Relaxed point defects in ZnI2 (I41/acd)

Each is one defect in a periodic cell, named by the atoms that it adds and removes. Nearby atoms may have rearranged, and its site needn't be the most stable one. Unless it was free, the lattice is the bulk crystal's, which may come from another functional.

Te in place of one I atom (I31TeZn16, charge -1), loosely relaxed in r2SCAN+rVV10:
48
Lattice="-12.1721 0 0 0 -12.1721 0 -6.0861 -6.0861 11.793" pbc="T T T"
I -9.119 -12.077 0.005
I -12.155 -9.133 0.097
I -6.063 -3.069 0.101
Zn -7.606 -10.479 1.488
Zn -10.626 -4.451 1.489
Zn -1.518 -1.65 1.487
Zn -4.711 -7.568 1.653
I -12.281 -12.156 2.936
I -6.207 -12.198 2.922
I -3.055 -9.277 2.908
I -12.044 -6.123 2.93
Te -5.987 -5.859 2.946
I -3.045 -3.169 2.928
I -9.133 -9.03 2.989
I -9.107 -2.967 2.995
Zn -7.346 -7.455 4.28
Zn -10.785 -13.71 4.4
Zn -4.704 -10.632 4.399
Zn -13.58 -4.604 4.387
I -12.173 -9.14 5.784
I -6.08 -3.055 5.802
I -9.246 -12.197 5.9
I -3.156 -12.194 5.881
I -9.055 -6.15 5.946
I -15.129 -6.131 5.853
I -12.192 -15.24 5.989
I -6.142 -9.172 5.979
Zn -7.501 -4.613 7.341
Zn -4.707 -13.685 7.383
Zn -10.779 -10.658 7.383
Zn -13.566 -7.589 7.362
I -9.131 -15.339 8.808
I -15.195 -15.107 8.82
I -6.207 -12.15 8.849
I -9.111 -9.256 8.835
I -15.217 -9.028 8.82
I -5.953 -6.107 8.847
I -12.28 -12.202 8.853
I -12.08 -6.07 8.869
Zn -16.72 -16.621 10.306
Zn -7.625 -13.823 10.31
Zn -13.694 -10.536 10.311
Zn -10.658 -7.748 10.3
I -12.135 -15.222 11.708
I -6.059 -9.125 11.692
I -9.113 -12.301 11.777
I -15.231 -12.085 11.768
I -9.119 -6.203 11.772

Te in place of one I atom (I31TeZn16, charge +1), loosely relaxed in r2SCAN+rVV10:
48
Lattice="-12.1721 0 0 0 -12.1721 0 -6.0861 -6.0861 11.793" pbc="T T T"
I -12.152 -9.052 0.098
I -5.957 -2.878 0.115
I -8.539 -6.042 0.546
Zn -4.743 -7.647 1.317
Zn -7.658 -10.556 1.453
Zn -1.469 -1.757 1.483
Zn -10.711 -4.364 1.85
Te -6.466 -5.946 2.501
I -12.302 -12.192 2.915
I -6.183 -12.155 2.902
I -3.176 -9.021 2.897
I -9.256 -9.158 2.982
I -3.03 -3.247 2.963
I -12.041 -6.191 3.052
I -9.083 -2.839 3.075
Zn -7.649 -7.55 4.275
Zn -4.74 -10.55 4.352
Zn -10.835 -13.63 4.499
Zn -13.567 -4.604 4.5
I -6.053 -3.086 5.74
I -3.201 -12.082 5.845
I -12.244 -9.187 5.82
I -9.208 -12.173 5.93
I -6.125 -8.946 5.874
I -9.08 -6.054 5.903
I -15.138 -6.077 5.989
I -12.2 -15.197 6.054
Zn -4.706 -13.658 7.317
Zn -10.743 -10.64 7.378
Zn -13.579 -7.641 7.432
Zn -7.461 -4.575 7.362
I -9.134 -15.339 8.811
I -6.201 -12.14 8.819
I -9.06 -9.219 8.781
I -12.053 -6.069 8.834
I -5.948 -6.096 8.848
I -15.23 -14.994 8.863
I -12.236 -12.209 8.874
I -15.196 -9.095 8.959
Zn -13.373 -10.371 10.246
Zn -10.511 -7.637 10.23
Zn -16.744 -16.572 10.296
Zn -7.624 -13.809 10.277
I -12.2 -15.328 11.588
I -9.159 -12.236 11.729
I -15.252 -18.174 11.756
I -18.131 -9.31 11.761
I -8.973 -6.208 11.785

Te in place of one I atom (I31TeZn16, atomic moments summing to 0.6 μB), loosely relaxed in r2SCAN+rVV10:
48
Lattice="-12.1721 0 0 0 -12.1721 0 -6.0861 -6.0861 11.793" pbc="T T T"
I -12.16 -9.103 0.098
I -6.037 -2.961 0.098
I -8.944 -5.979 0.182
Zn -7.608 -10.491 1.479
Zn -4.666 -7.611 1.508
Zn -1.51 -1.694 1.475
Zn -10.616 -4.428 1.566
Te -6.138 -5.917 2.801
I -12.313 -12.167 2.93
I -6.185 -12.158 2.922
I -3.083 -9.165 2.916
I -9.165 -9.049 2.986
I -12.035 -6.116 2.968
I -3.053 -3.195 2.952
I -9.119 -2.884 3.023
Zn -7.465 -7.511 4.325
Zn -10.809 -13.656 4.449
Zn -4.706 -10.591 4.392
Zn -13.552 -4.58 4.428
I -12.198 -9.143 5.802
I -6.078 -3.069 5.763
I -9.225 -12.16 5.91
I -3.174 -12.148 5.867
I -15.124 -6.089 5.9
I -9.055 -6.1 5.933
I -12.193 -15.202 6.027
I -6.104 -9.061 5.96
Zn -4.698 -13.684 7.351
Zn -10.775 -10.65 7.389
Zn -13.575 -7.616 7.403
Zn -7.484 -4.581 7.369
I -9.137 -15.321 8.814
I -15.203 -15.069 8.831
I -9.094 -9.24 8.818
I -12.27 -12.18 8.883
I -6.169 -12.151 8.855
I -15.225 -9.048 8.874
I -12.077 -6.059 8.86
I -5.954 -6.094 8.851
Zn -16.731 -16.589 10.299
Zn -7.615 -13.814 10.298
Zn -13.633 -10.489 10.337
Zn -10.6 -7.699 10.268
I -12.161 -15.219 11.663
I -18.202 -9.182 11.706
I -15.212 -18.134 11.788
I -9.109 -12.26 11.773
I -9.076 -6.194 11.784
